Relaxed structures from a DFT study of these cases:
- an O vacancy with added 2 H near the interface of amorphous HfO2 on amorphous In2O3
- an O vacancy near the interface of amorphous HfO2 on amorphous In2O3

They can include metastable forms and reference structures, such as a clean host or a free molecule. Learned potentials proposed many of the starting structures, and made any amorphous part.

A periodic cell (H2Hf40In52O157, charge +3, net moment 1 μB), relaxed in r2SCAN:
251
Lattice="11 0 0 0 11 0 0 0 26.2338" pbc="T T T"
Hf 7.704 8.159 0.199
Hf 5.654 5.441 0.315
O 9.515 7.176 0.268
O 5.817 9.476 0.262
O 10.963 4.596 0.431
In 1.827 5.677 0.48
O 3.94 6.399 0.494
O 1.026 0.853 0.587
In 9.805 0.25 0.662
O 7.696 0.92 0.764
O 2.683 3.686 1.008
O 2.75 9.672 1.116
In 4.27 8.27 1.319
In 5.69 0.349 1.401
In 0.722 2.921 1.427
O 3.744 1.284 1.604
O 6.528 7.165 1.614
O 8.656 9.384 1.638
In 10.733 8.312 1.844
O 9.862 2.019 1.94
In 7.872 2.876 2.046
O 1.503 7.179 2.03
O 5.601 4.577 2.104
In 2.085 0.157 2.447
O 6.072 2.001 2.683
In 4.186 3.068 2.69
O 0.934 4.702 2.963
O 0.179 10.155 3.037
O 8.173 4.689 3.201
O 5.589 10.168 3.23
O 1.299 1.935 3.33
O 4.288 7.429 3.34
In 7.466 9.221 3.285
In 6.271 6.043 3.447
In 10.103 5.369 3.597
In 2.355 6.392 3.73
O 10.008 7.475 3.713
In 10.239 1.469 3.972
O 8.21 1.992 4.125
O 3.49 4.495 4.157
O 7.062 7.64 4.48
O 2.653 10.54 4.49
In 6.319 0.93 4.609
O 4.333 1.988 4.676
In 1.586 3.565 4.665
In 4.236 9.021 4.776
O 7.887 10.409 4.949
O 10.4 3.441 4.992
In 0.761 9.544 4.974
O 2.233 8.018 5.197
In 8.111 3.738 5.306
O 6.302 5.063 5.394
O 1.324 5.566 5.587
In 8.864 7.584 5.554
O 10.681 0.451 5.724
O 9.174 5.564 5.726
In 4.765 3.676 5.84
In 3.224 0.819 6.11
O 5.088 10.62 6.114
O 6.684 2.442 6.288
O 1.881 2.529 6.467
O 10.326 8.866 6.465
O 4.579 7.866 6.616
In 8.948 10.571 6.686
In 10.767 4.828 6.849
In 2.625 6.733 6.915
In 5.973 6.322 7.147
O 4.107 5.148 7.239
O 7.57 7.933 7.178
In 0.295 1.583 7.505
O 4.229 2.229 7.554
O 1.834 10.805 7.581
O 9.848 3.143 7.805
In 5.734 9.319 7.786
In 6.101 1.448 8.024
O 1.438 4.931 8.194
O 7.407 10.78 8.152
In 0.326 9.299 8.408
O 10.115 0.089 8.471
In 2.952 3.6 8.477
O 1.581 7.684 8.465
O 7.215 5.146 8.556
O 9.852 6.006 8.606
O 4.695 10.822 8.974
In 8.174 7.269 9.094
O 5.948 7.647 9.108
O 1.494 2.088 9.318
In 2.704 0.32 9.431
In 9.052 4.149 9.428
In 0.694 6.136 9.634
O 9.642 8.795 9.729
O 6.448 2.199 9.983
O 4.024 4.226 10.105
In 6.021 4.4 10.08
In 8.643 10.748 10.096
O 1.391 9.893 10.501
In 5.361 0.506 10.897
O 10.622 4.488 10.861
O 6.696 9.886 10.901
O 9.384 1.668 11
H 0.836 10.487 11.03
In 0.471 2.6 11.056
O 7.909 4.243 11.206
O 7.98 7.22 11.222
In 5.693 7.869 11.177
O 3.399 0.955 11.309
O 3.588 7.299 11.256
O 0.618 7.023 11.444
O 5.814 5.772 11.716
In 9.764 8.142 11.814
O 2.002 4.139 11.918
In 3.763 5.3 11.976
In 2.066 8.418 12.041
In 7.598 2.408 12.059
O 8.958 10.121 12.262
O 6.29 0.989 12.664
H 9.588 1.626 12.68
In 0.416 5.301 12.798
In 7.723 5.747 12.763
O 0.946 1.719 12.899
In 3.049 2.259 12.943
O 4.58 3.605 13.117
O 5.866 8.448 13.219
O 0.244 8.963 13.215
In 7.047 10.117 13.223
O 9.672 6.518 13.354
O 3.225 9.057 13.582
O 9.396 1.656 13.67
O 7.234 3.446 13.932
In 10.144 10.614 13.924
O 4.122 6.01 14.218
O 1.25 4.053 14.434
O 1.161 6.563 14.354
O 3.61 1.014 14.57
O 6.93 5.908 14.658
Hf 0.181 2.48 14.798
Hf 5.428 4.325 14.799
Hf 4.558 8.035 14.814
In 2.271 10.388 14.812
Hf 10.616 7.691 15.016
O 9.012 9.127 14.954
O 7.072 0.29 15.099
O 0.549 0.424 15.211
Hf 7.915 2.251 15.47
O 9.632 3.608 15.479
Hf 2.477 5.483 15.53
O 1.099 8.796 15.766
O 3.589 3.83 15.87
O 6.208 8.343 15.88
O 5.925 2.607 16.116
O 3.865 9.732 16.083
Hf 4.903 0.649 16.162
O 9.286 0.958 16.305
O 9.432 6.452 16.256
O 3.334 7.178 16.333
Hf 7.281 6.835 16.48
Hf 8.191 10.174 16.64
O 0.917 2.395 16.654
O 5.747 5.386 16.728
Hf 9.446 4.638 17.242
O 1.73 5.051 17.338
O 10.171 9.835 17.336
O 8.026 3.187 17.359
Hf 2.328 8.559 17.401
O 6.196 10.649 17.373
Hf 0.1 0.67 17.542
O 3.696 1.216 17.591
Hf 2.592 3.109 17.674
O 8.061 8.39 17.743
O 1.692 10.452 17.861
Hf 6.284 4.008 18.009
O 0.713 7.48 18.096
O 7.768 5.58 18.216
O 4.43 3.472 18.527
O 10.629 4.427 18.762
O 8.248 10.672 18.777
Hf 10.079 8.546 18.902
O 1.511 1.662 18.996
O 10.063 1.589 19.051
Hf 6.5 9.742 19.132
O 3.26 9.051 19.195
O 5.894 7.845 19.336
Hf 2.958 0.172 19.411
Hf 1.223 5.817 19.354
O 3.155 6.271 19.54
O 2.147 3.897 19.615
O 9.056 7.188 19.942
O 4.983 10.825 19.894
O 6.162 4.495 20.051
Hf 0.239 2.933 20.155
Hf 7.169 6.42 20.218
O 10.447 9.943 20.262
Hf 8.89 0.648 20.443
Hf 4.114 3.701 20.519
Hf 4.043 7.652 20.504
O 7.185 1.854 20.637
O 0.477 7.491 20.562
O 3.671 1.746 20.798
O 7.158 10.255 21.072
O 0.302 4.935 21.15
O 1.931 10.759 21.197
O 8.44 5.145 21.316
O 9.579 2.507 21.362
O 5.494 6.647 21.48
Hf 5.628 0.823 21.582
Hf 0.852 9.121 21.742
Hf 9.903 6.541 21.847
Hf 7.455 3.524 21.88
O 1.091 2.485 21.995
O 3.197 4.737 21.965
O 7.794 7.603 22.007
O 2.777 8.079 22.004
O 5.366 2.901 22.164
O 9.295 0.148 22.396
O 10.012 8.539 22.632
O 4.239 10.939 22.728
Hf 2.464 1.086 22.83
Hf 8.043 9.571 22.879
Hf 1.322 4.456 23.008
O 0.69 6.492 23.142
O 6.457 4.814 23.223
Hf 10.219 1.794 23.312
Hf 6.456 6.839 23.372
O 6.761 0.372 23.522
O 8.218 2.821 23.561
Hf 4.435 4.415 23.613
O 6.149 8.868 23.633
O 0.802 0.605 23.823
O 2.981 2.841 23.812
O 1.166 9.059 23.805
O 9.263 6.289 23.902
O 4.531 6.464 23.912
O 10.765 3.675 24.005
Hf 2.614 7.331 23.979
O 2.488 5.242 24.507
Hf 5.013 10.324 24.54
Hf 10.464 7.896 24.679
O 8.577 9.028 24.79
O 3.124 0.448 24.869
O 3.517 8.92 24.927
O 9.343 1.152 25.056
Hf 7.409 1.792 25.121
In 9.395 4.749 25.325
O 6.897 6.579 25.387
O 4.97 3.875 25.499
O 5.464 1.135 25.602
O 1.269 7.382 25.584
Hf 1.765 10.108 25.553
In 3.521 2.259 25.88
O 7.776 3.671 26.22
O 10.864 9.515 26.225

A periodic cell (H2Hf40In52O157, charge +4), relaxed in r2SCAN:
251
Lattice="11 0 0 0 11 0 0 0 26.2338" pbc="T T T"
O 7.762 3.721 0.005
O 9.526 7.158 0.238
Hf 7.711 8.168 0.173
Hf 5.71 5.398 0.313
O 5.836 9.468 0.265
O 10.989 4.601 0.442
In 1.861 5.675 0.44
O 3.991 6.368 0.494
O 1.03 0.843 0.599
In 9.809 0.247 0.651
O 7.7 0.935 0.764
O 2.696 3.68 1.012
O 2.766 9.65 1.123
In 4.288 8.247 1.301
In 5.698 0.337 1.4
In 0.734 2.916 1.429
O 3.749 1.268 1.601
O 6.585 7.168 1.642
O 8.669 9.371 1.623
In 10.736 8.279 1.818
O 9.871 2.017 1.945
In 7.875 2.853 2.05
O 1.506 7.142 2.021
O 5.617 4.545 2.111
In 2.095 0.137 2.445
O 6.079 1.974 2.705
In 4.188 3.04 2.689
O 0.933 4.672 3.001
O 0.192 10.118 3.018
O 8.182 4.649 3.229
In 7.44 9.129 3.232
O 5.586 10.126 3.215
O 1.309 1.913 3.336
O 4.297 7.383 3.328
In 6.269 6.008 3.449
In 10.107 5.339 3.625
In 2.363 6.34 3.71
O 9.997 7.446 3.701
In 10.252 1.442 3.962
O 8.22 1.937 4.144
O 3.492 4.453 4.166
O 7.036 7.6 4.504
O 2.655 10.484 4.488
In 6.327 0.864 4.603
O 4.329 1.931 4.672
In 1.581 3.529 4.691
In 4.25 8.969 4.768
In 0.766 9.474 4.928
O 7.899 10.328 4.892
O 10.394 3.392 5.032
O 2.238 7.955 5.179
In 8.114 3.691 5.313
O 6.307 5.012 5.398
In 8.853 7.547 5.538
O 1.308 5.51 5.629
O 10.709 0.41 5.703
In 4.778 3.611 5.823
O 9.177 5.529 5.752
In 3.23 0.758 6.1
O 5.099 10.556 6.103
O 6.678 2.393 6.293
O 10.338 8.817 6.424
O 1.888 2.477 6.478
O 4.582 7.811 6.606
In 8.969 10.539 6.604
In 10.744 4.759 6.9
In 2.631 6.678 6.897
In 5.97 6.255 7.136
O 4.102 5.083 7.216
O 7.59 7.874 7.194
In 0.306 1.521 7.506
O 4.223 2.169 7.545
O 1.834 10.761 7.581
In 5.769 9.233 7.801
O 9.869 3.057 7.858
In 6.08 1.401 8.031
O 7.412 10.766 8.038
O 1.42 4.862 8.25
In 2.962 3.558 8.442
O 1.574 7.616 8.442
In 0.343 9.239 8.358
O 10.107 10.993 8.414
O 7.27 5.004 8.532
O 9.841 5.835 8.685
O 4.673 10.734 8.917
O 5.917 7.45 9.049
In 8.188 7.117 9.073
O 1.546 2.043 9.307
In 2.723 0.275 9.424
In 9.074 3.93 9.566
In 0.68 6.111 9.649
O 9.676 8.665 9.664
In 8.606 10.602 9.95
O 6.338 2.105 10.022
In 6.021 4.363 10.016
O 4.018 4.233 10.072
O 6.72 9.7 10.523
O 1.397 9.846 10.458
O 9.6 1.674 10.634
In 5.401 0.259 10.863
O 10.651 4.441 10.971
H 0.816 10.438 10.959
In 0.652 2.624 11.076
In 5.737 7.808 11.123
O 7.989 7.127 11.189
O 3.464 0.878 11.303
O 7.85 4.035 11.307
O 3.601 7.304 11.264
H 9.27 1.795 11.542
O 0.638 6.989 11.468
O 5.83 5.714 11.682
In 9.744 8.131 11.775
In 3.783 5.292 11.945
O 2.107 4.02 12.006
In 2.065 8.416 12.057
O 8.92 10.157 12.07
In 6.788 2.609 12.393
O 6.316 0.693 12.634
In 0.354 5.319 12.847
In 7.722 5.705 12.798
O 0.916 1.606 12.88
In 3.11 2.208 12.932
O 4.821 3.449 13.031
O 5.824 8.561 13.101
O 0.196 9.043 13.156
O 9.613 6.586 13.348
In 7.217 10.015 13.488
O 3.181 9.098 13.605
In 10.218 10.901 13.564
O 9.286 1.793 13.829
O 7.244 3.697 14.1
O 4.021 5.973 14.113
O 1.167 4.083 14.394
O 1.041 6.627 14.385
O 3.615 1.064 14.596
O 6.737 6.139 14.591
Hf 4.572 8.092 14.75
Hf 0.095 2.496 14.792
O 8.947 9.377 14.776
Hf 5.373 4.451 14.874
In 2.257 10.462 14.871
Hf 10.568 7.891 14.993
O 0.469 0.435 15.19
O 7.026 0.425 15.17
Hf 7.986 2.324 15.531
Hf 2.39 5.53 15.505
O 9.664 3.722 15.573
O 1.136 8.828 15.738
O 3.541 3.884 15.804
O 6.266 8.533 15.751
O 3.91 9.771 16.057
Hf 4.95 0.701 16.183
O 5.919 2.696 16.154
O 9.337 6.597 16.202
O 3.352 7.206 16.253
O 9.242 1.044 16.495
Hf 7.239 6.952 16.456
O 0.914 2.39 16.633
Hf 8.191 10.262 16.64
O 5.725 5.46 16.709
O 10.175 9.792 17.215
Hf 9.422 4.78 17.271
O 1.708 5.084 17.321
O 8.043 3.299 17.419
Hf 2.334 8.565 17.388
O 6.24 10.758 17.449
Hf 0.094 0.691 17.533
O 3.714 1.261 17.604
Hf 2.567 3.128 17.666
O 7.99 8.462 17.705
O 1.708 10.473 17.804
Hf 6.273 4.071 18.005
O 0.702 7.523 18.087
O 7.713 5.693 18.2
O 4.402 3.562 18.493
O 10.614 4.485 18.77
O 8.36 10.582 18.828
Hf 10.052 8.628 18.888
O 1.515 1.684 18.979
O 10.081 1.609 19.076
Hf 6.541 9.753 19.15
O 3.237 9.074 19.176
O 5.879 7.875 19.308
Hf 2.967 0.194 19.391
Hf 1.213 5.859 19.356
O 3.149 6.31 19.515
O 2.131 3.927 19.602
O 9.039 7.26 19.918
O 4.98 10.798 19.913
O 6.161 4.519 20.046
Hf 0.237 2.968 20.152
Hf 7.165 6.456 20.213
O 10.522 9.991 20.24
Hf 8.906 0.684 20.463
Hf 4.11 3.729 20.498
Hf 4.042 7.688 20.482
O 7.194 1.872 20.622
O 0.473 7.509 20.562
O 3.698 1.77 20.754
O 7.167 10.288 21.085
O 0.302 4.965 21.155
O 1.96 10.789 21.195
O 8.443 5.179 21.283
O 9.575 2.552 21.373
O 5.495 6.691 21.465
Hf 5.625 0.848 21.566
Hf 0.871 9.148 21.726
Hf 9.902 6.576 21.835
Hf 7.466 3.55 21.864
O 1.094 2.511 21.989
O 3.196 4.753 21.954
O 7.799 7.631 22.004
O 2.784 8.106 21.988
O 5.371 2.926 22.149
O 9.314 0.174 22.397
O 10.024 8.571 22.617
O 4.252 10.979 22.737
Hf 2.455 1.103 22.834
Hf 8.054 9.597 22.884
Hf 1.319 4.48 23.002
O 0.693 6.522 23.146
O 6.463 4.84 23.203
Hf 10.22 1.832 23.321
Hf 6.453 6.861 23.362
O 6.777 0.393 23.537
O 8.208 2.847 23.56
Hf 4.441 4.428 23.595
O 6.167 8.889 23.645
O 0.798 0.639 23.826
O 2.99 2.855 23.809
O 1.183 9.087 23.795
O 9.269 6.311 23.887
O 4.531 6.481 23.883
O 10.767 3.709 24.013
Hf 2.628 7.353 23.959
O 2.495 5.261 24.5
Hf 5.021 10.344 24.534
Hf 10.485 7.912 24.657
O 8.604 9.05 24.788
O 3.12 0.452 24.875
O 3.538 8.926 24.925
O 9.344 1.187 25.063
Hf 7.407 1.812 25.113
In 9.407 4.8 25.351
O 6.896 6.588 25.382
O 4.988 3.872 25.479
O 5.467 1.141 25.613
O 1.296 7.412 25.58
Hf 1.78 10.097 25.563
In 3.529 2.262 25.873
O 10.872 9.512 26.221

A periodic cell (H2Hf40In52O157, charge +2), relaxed in r2SCAN:
251
Lattice="11 0 0 0 11 0 0 0 26.2338" pbc="T T T"
O 9.53 7.141 0.221
Hf 7.716 8.157 0.176
O 5.857 9.472 0.209
Hf 5.641 5.456 0.31
O 0.007 4.6 0.423
In 1.853 5.696 0.48
O 3.949 6.437 0.482
In 9.837 0.246 0.641
O 1.055 0.836 0.57
O 7.725 0.908 0.741
O 2.711 3.692 0.991
O 2.795 9.656 1.096
In 5.717 0.345 1.367
In 0.757 2.924 1.427
In 4.34 8.285 1.368
O 3.764 1.276 1.572
O 6.53 7.18 1.608
O 8.682 9.352 1.607
In 10.739 8.29 1.837
O 9.896 2.017 1.907
In 7.903 2.869 2.037
O 1.511 7.171 2.038
O 5.598 4.581 2.09
In 2.114 0.138 2.432
O 6.088 1.997 2.646
In 4.192 3.053 2.683
O 0.961 4.698 2.982
O 0.202 10.133 3.005
O 5.591 10.106 3.14
O 8.182 4.685 3.199
O 1.334 1.926 3.31
O 4.3 7.382 3.346
In 7.483 9.183 3.254
In 6.276 6.02 3.46
In 10.123 5.34 3.637
In 2.358 6.361 3.742
O 9.995 7.446 3.695
In 10.265 1.453 3.947
O 8.235 1.973 4.078
O 3.493 4.472 4.161
O 7.062 7.628 4.474
O 2.68 10.493 4.453
In 6.336 0.907 4.561
O 4.343 1.956 4.638
In 1.584 3.543 4.69
In 4.25 8.968 4.78
In 0.784 9.515 4.948
O 7.906 10.397 4.887
O 10.401 3.416 4.957
O 2.236 7.972 5.201
In 8.135 3.713 5.299
O 6.312 5.041 5.404
In 8.858 7.543 5.553
O 10.738 0.424 5.687
O 1.321 5.514 5.658
In 4.769 3.647 5.821
O 9.207 5.53 5.762
In 3.246 0.777 6.081
O 5.12 10.576 6.054
O 6.694 2.413 6.207
O 10.343 8.823 6.425
O 1.903 2.481 6.462
O 4.59 7.813 6.606
In 9.003 10.551 6.609
In 10.769 4.799 6.949
In 2.638 6.697 6.942
In 5.966 6.248 7.207
O 7.587 7.843 7.197
O 4.093 5.097 7.25
In 0.352 1.535 7.525
O 4.251 2.199 7.506
O 1.887 10.73 7.556
In 5.794 9.266 7.735
O 9.888 3.072 7.81
In 6.133 1.416 7.933
O 7.455 10.748 8.053
O 1.424 4.832 8.331
O 10.17 0.02 8.417
In 0.344 9.219 8.378
In 2.99 3.545 8.494
O 1.566 7.585 8.507
O 7.23 5.084 8.611
O 9.861 5.831 8.762
O 4.792 10.793 8.918
In 8.187 7.141 9.113
O 5.918 7.608 9.08
In 2.798 0.21 9.404
O 1.58 1.982 9.364
In 9.091 3.916 9.562
O 9.66 8.713 9.678
O 6.53 2.197 9.833
In 0.699 6.08 9.76
In 8.664 10.749 9.948
O 4.048 4.182 10.14
In 6.072 4.299 10.151
O 1.41 9.844 10.484
O 9.399 1.856 10.679
In 5.576 0.536 10.812
O 6.774 9.846 10.852
H 0.83 10.478 10.936
In 0.476 2.474 11.083
O 10.727 4.444 11.131
In 5.66 7.909 11.121
O 7.932 7.248 11.217
O 3.577 0.708 11.31
O 7.924 4.236 11.348
O 3.522 7.284 11.257
O 0.558 7.006 11.587
O 5.776 5.807 11.662
In 9.697 8.225 11.806
O 2.221 3.695 11.96
In 3.773 5.287 11.974
O 9.065 10.286 12.032
In 2.038 8.435 12.078
In 8.001 2.404 12.293
O 6.52 1.031 12.589
In 3.348 2.035 12.848
In 7.563 5.836 12.808
O 0.883 1.501 12.919
H 1.791 3.848 12.856
In 10.955 5.497 13.021
O 4.655 3.601 13.134
O 5.835 8.552 13.154
In 7.182 10.128 13.218
O 0.214 9.025 13.287
O 9.384 6.795 13.462
In 10.32 10.921 13.544
O 3.198 9.055 13.636
O 9.313 1.798 13.892
O 7.249 3.61 14.11
O 3.908 6.032 14.117
O 1.17 4.103 14.166
O 3.657 1.006 14.6
O 6.56 6.122 14.623
O 0.751 6.545 14.705
Hf 4.599 8.04 14.747
O 8.844 9.451 14.659
Hf 0.143 2.514 14.781
Hf 5.355 4.343 14.848
In 2.275 10.438 14.87
O 6.939 0.415 15.149
Hf 10.481 8.087 15.206
O 0.478 0.446 15.26
Hf 2.36 5.582 15.526
Hf 7.921 2.295 15.554
O 9.716 3.723 15.571
O 3.464 3.877 15.836
O 6.258 8.523 15.816
O 1.246 8.842 15.758
O 3.904 9.757 16.121
Hf 4.941 0.633 16.204
O 5.882 2.675 16.202
O 9.216 6.599 16.258
O 3.364 7.173 16.318
O 9.182 0.941 16.5
Hf 7.15 6.896 16.506
Hf 8.095 10.178 16.519
O 0.893 2.407 16.641
O 5.677 5.409 16.769
O 10.089 9.496 16.939
Hf 9.414 4.785 17.262
O 1.678 5.073 17.34
O 8.047 3.291 17.396
Hf 2.331 8.53 17.432
Hf 0.075 0.697 17.488
O 6.274 10.787 17.488
O 3.663 1.217 17.602
Hf 2.571 3.148 17.663
O 7.875 8.433 17.75
O 1.568 10.409 17.909
Hf 6.261 4.027 18.02
O 0.654 7.515 18.084
O 7.686 5.647 18.245
O 4.398 3.494 18.521
O 10.592 4.48 18.775
Hf 9.955 8.646 18.837
O 8.49 10.461 18.786
O 10.069 1.608 19.037
O 1.499 1.692 18.961
Hf 6.588 9.715 19.134
O 3.238 9.094 19.201
O 5.86 7.867 19.333
Hf 2.956 0.19 19.391
Hf 1.188 5.859 19.356
O 3.115 6.363 19.465
O 2.135 3.936 19.613
O 9.049 7.24 19.896
O 4.998 10.775 19.902
Hf 0.238 2.961 20.137
O 6.14 4.489 20.07
Hf 7.156 6.429 20.218
O 10.52 9.961 20.222
Hf 8.937 0.645 20.438
Hf 4.107 3.688 20.515
Hf 4.039 7.684 20.487
O 7.21 1.837 20.585
O 0.488 7.471 20.593
O 3.679 1.737 20.768
O 7.217 10.267 21.042
O 0.295 4.943 21.161
O 1.944 10.778 21.195
O 9.587 2.518 21.348
O 8.446 5.153 21.268
O 5.487 6.671 21.472
Hf 5.643 0.809 21.551
Hf 0.865 9.127 21.715
Hf 7.466 3.517 21.838
Hf 9.906 6.555 21.831
O 3.209 4.754 21.948
O 1.101 2.5 21.978
O 7.806 7.607 21.982
O 2.785 8.086 21.998
O 5.38 2.879 22.142
O 9.336 0.15 22.373
O 10.023 8.553 22.608
O 4.258 10.953 22.713
Hf 2.471 1.087 22.822
Hf 8.061 9.581 22.873
Hf 1.325 4.465 23.005
O 6.466 4.814 23.175
O 0.679 6.494 23.165
Hf 10.233 1.814 23.302
Hf 6.479 6.834 23.362
O 6.79 0.354 23.494
O 8.214 2.805 23.521
Hf 4.449 4.419 23.597
O 6.166 8.864 23.599
O 0.813 0.627 23.815
O 2.996 2.849 23.795
O 1.176 9.07 23.786
O 9.248 6.298 23.868
O 4.557 6.462 23.911
O 10.765 3.692 24
Hf 2.636 7.339 23.968
O 2.507 5.25 24.492
Hf 5.036 10.323 24.518
Hf 10.49 7.9 24.654
O 8.595 9.026 24.771
O 3.139 0.446 24.854
O 3.54 8.929 24.884
O 9.361 1.15 25.032
Hf 7.435 1.802 25.108
In 9.42 4.804 25.349
O 6.911 6.564 25.378
O 4.992 3.884 25.48
O 5.489 1.141 25.57
O 1.301 7.405 25.574
Hf 1.793 10.092 25.552
In 3.541 2.258 25.864
O 7.822 3.66 26.201
O 10.88 9.501 26.204

A periodic cell (H2Hf40In52O157, charge +3, net moment 1 μB), relaxed in r2SCAN:
251
Lattice="11 0 0 0 11 0 0 0 26.2338" pbc="T T T"
O 9.524 7.15 0.232
Hf 7.71 8.163 0.173
O 5.84 9.467 0.245
Hf 5.686 5.415 0.31
O 10.994 4.596 0.427
In 1.857 5.678 0.451
O 3.976 6.388 0.486
O 1.033 0.837 0.588
In 9.815 0.243 0.652
O 7.704 0.922 0.759
O 2.698 3.681 1.003
O 2.776 9.648 1.114
In 4.306 8.255 1.329
In 5.699 0.336 1.393
In 0.736 2.917 1.429
O 3.749 1.268 1.592
O 6.559 7.167 1.625
O 8.668 9.362 1.618
In 10.734 8.277 1.823
O 9.871 2.016 1.934
O 1.505 7.145 2.022
In 7.875 2.857 2.05
O 5.612 4.549 2.098
In 2.096 0.134 2.44
O 6.077 1.973 2.691
In 4.189 3.04 2.688
O 0.935 4.67 2.984
O 0.191 10.117 3.005
O 8.178 4.658 3.215
In 7.446 9.146 3.24
O 5.577 10.11 3.186
O 1.308 1.912 3.325
O 4.295 7.376 3.334
In 6.274 6.005 3.447
In 10.108 5.333 3.628
In 2.357 6.343 3.718
O 9.994 7.44 3.693
In 10.246 1.448 3.958
O 8.214 1.954 4.13
O 3.491 4.454 4.159
O 7.044 7.603 4.489
O 2.654 10.49 4.474
In 6.322 0.875 4.605
O 4.332 1.935 4.664
In 1.583 3.53 4.683
In 4.242 8.968 4.77
In 0.765 9.491 4.931
O 7.892 10.354 4.885
O 10.394 3.399 5.011
O 2.233 7.963 5.179
In 8.113 3.694 5.321
O 6.306 5.014 5.39
In 8.856 7.546 5.537
O 1.305 5.515 5.614
O 10.701 0.411 5.692
O 9.177 5.528 5.746
In 4.776 3.615 5.825
In 3.232 0.76 6.097
O 5.092 10.552 6.084
O 6.679 2.394 6.293
O 10.334 8.82 6.419
O 1.89 2.478 6.466
O 4.578 7.81 6.605
In 8.96 10.538 6.609
In 10.747 4.767 6.898
In 2.627 6.681 6.901
In 5.971 6.26 7.136
O 4.103 5.087 7.214
O 7.586 7.883 7.185
In 0.305 1.526 7.499
O 4.228 2.172 7.544
O 1.833 10.764 7.568
O 9.864 3.063 7.839
In 5.76 9.241 7.79
O 7.403 10.765 8.05
In 6.091 1.421 8.052
O 1.428 4.876 8.237
O 10.107 0.001 8.411
In 2.966 3.564 8.445
O 1.581 7.626 8.449
In 0.341 9.243 8.353
O 7.271 5.018 8.526
O 9.845 5.846 8.678
O 4.677 10.739 8.923
In 8.19 7.13 9.07
O 5.927 7.471 9.058
O 1.547 2.052 9.301
In 2.721 0.28 9.415
In 9.077 3.937 9.559
In 0.682 6.117 9.648
O 9.673 8.676 9.665
In 6.024 4.387 10.015
In 8.604 10.615 9.953
O 6.322 2.123 10.053
O 4.017 4.256 10.073
O 1.39 9.856 10.458
O 9.6 1.689 10.634
O 6.723 9.72 10.595
In 5.383 0.267 10.878
H 0.805 10.454 10.948
O 10.659 4.452 10.966
In 0.652 2.624 11.075
In 5.741 7.82 11.135
O 7.994 7.138 11.195
O 3.442 0.883 11.31
O 7.859 4.051 11.315
O 3.61 7.315 11.277
H 9.262 1.818 11.539
O 0.645 6.999 11.473
O 5.832 5.723 11.695
In 9.752 8.139 11.772
In 3.78 5.3 11.947
O 2.106 4.024 12.016
In 2.07 8.436 12.044
O 8.934 10.171 12.078
In 6.768 2.622 12.373
O 6.275 0.712 12.666
In 0.363 5.323 12.845
In 7.732 5.712 12.795
O 0.907 1.611 12.895
In 3.105 2.212 12.937
O 4.808 3.463 13.043
O 5.837 8.546 13.134
O 0.203 9.048 13.167
O 9.622 6.596 13.356
In 7.22 10.03 13.453
O 3.183 9.101 13.607
In 10.23 10.908 13.566
O 9.289 1.79 13.847
O 7.233 3.676 14.106
O 4.031 5.978 14.131
O 1.171 4.086 14.405
O 1.045 6.624 14.396
O 3.608 1.067 14.607
O 6.764 6.117 14.606
Hf 0.097 2.499 14.795
Hf 4.567 8.088 14.756
O 8.94 9.37 14.783
Hf 5.379 4.445 14.876
In 2.252 10.459 14.865
Hf 10.565 7.887 14.989
O 0.47 0.438 15.208
O 7.025 0.416 15.176
Hf 7.984 2.316 15.528
Hf 2.393 5.528 15.51
O 9.662 3.723 15.576
O 1.132 8.829 15.743
O 3.543 3.879 15.815
O 6.24 8.507 15.792
O 3.899 9.771 16.065
Hf 4.949 0.697 16.181
O 5.916 2.69 16.167
O 9.346 6.595 16.215
O 3.347 7.203 16.266
O 9.238 1.038 16.504
Hf 7.236 6.942 16.464
O 0.91 2.396 16.642
Hf 8.192 10.257 16.634
O 5.722 5.454 16.719
O 10.176 9.791 17.218
Hf 9.425 4.776 17.271
O 1.711 5.082 17.328
O 8.045 3.295 17.42
Hf 2.332 8.566 17.385
O 6.236 10.748 17.449
Hf 0.095 0.688 17.531
O 3.715 1.256 17.609
Hf 2.57 3.126 17.665
O 7.998 8.458 17.713
O 1.704 10.471 17.815
Hf 6.274 4.062 18.006
O 0.704 7.52 18.094
O 7.713 5.684 18.206
O 4.404 3.553 18.5
O 10.616 4.481 18.772
O 8.356 10.583 18.826
Hf 10.05 8.62 18.883
O 1.516 1.681 18.983
O 10.083 1.605 19.077
Hf 6.543 9.746 19.145
O 3.239 9.069 19.178
O 5.882 7.867 19.31
Hf 2.969 0.19 19.39
Hf 1.216 5.855 19.356
O 3.153 6.302 19.522
O 2.133 3.922 19.604
O 9.045 7.247 19.917
O 4.982 10.79 19.915
O 6.163 4.51 20.051
Hf 0.24 2.963 20.15
Hf 7.167 6.448 20.213
O 10.517 9.981 20.241
Hf 8.908 0.677 20.46
Hf 4.111 3.721 20.501
Hf 4.045 7.684 20.483
O 7.195 1.864 20.619
O 0.478 7.501 20.568
O 3.698 1.763 20.757
O 7.169 10.28 21.081
O 0.304 4.959 21.157
O 1.959 10.782 21.194
O 8.447 5.17 21.283
O 9.576 2.546 21.371
O 5.497 6.684 21.466
Hf 5.629 0.838 21.568
Hf 0.871 9.142 21.726
Hf 9.905 6.568 21.834
Hf 7.467 3.542 21.861
O 1.097 2.506 21.987
O 3.198 4.748 21.954
O 7.802 7.624 21.999
O 2.787 8.098 21.99
O 5.373 2.916 22.151
O 9.315 0.167 22.394
O 10.024 8.565 22.616
O 4.251 10.971 22.732
Hf 2.458 1.097 22.831
Hf 8.053 9.592 22.88
Hf 1.321 4.474 23.004
O 0.692 6.514 23.149
O 6.465 4.833 23.197
Hf 10.22 1.825 23.319
Hf 6.461 6.853 23.362
O 6.776 0.382 23.528
O 8.208 2.833 23.553
Hf 4.444 4.422 23.595
O 6.164 8.88 23.632
O 0.799 0.632 23.819
O 2.99 2.85 23.806
O 1.182 9.081 23.792
O 9.265 6.306 23.881
O 4.538 6.473 23.889
O 10.764 3.704 24.006
Hf 2.63 7.346 23.962
O 2.498 5.256 24.498
Hf 5.023 10.336 24.533
Hf 10.485 7.907 24.657
O 8.598 9.04 24.783
O 3.122 0.447 24.87
O 3.537 8.925 24.91
O 9.348 1.175 25.058
Hf 7.413 1.808 25.117
In 9.406 4.799 25.35
O 6.902 6.578 25.378
O 4.988 3.873 25.478
O 5.47 1.14 25.603
O 1.296 7.408 25.577
Hf 1.783 10.09 25.563
In 3.53 2.258 25.871
O 7.777 3.699 26.228
O 10.871 9.506 26.214
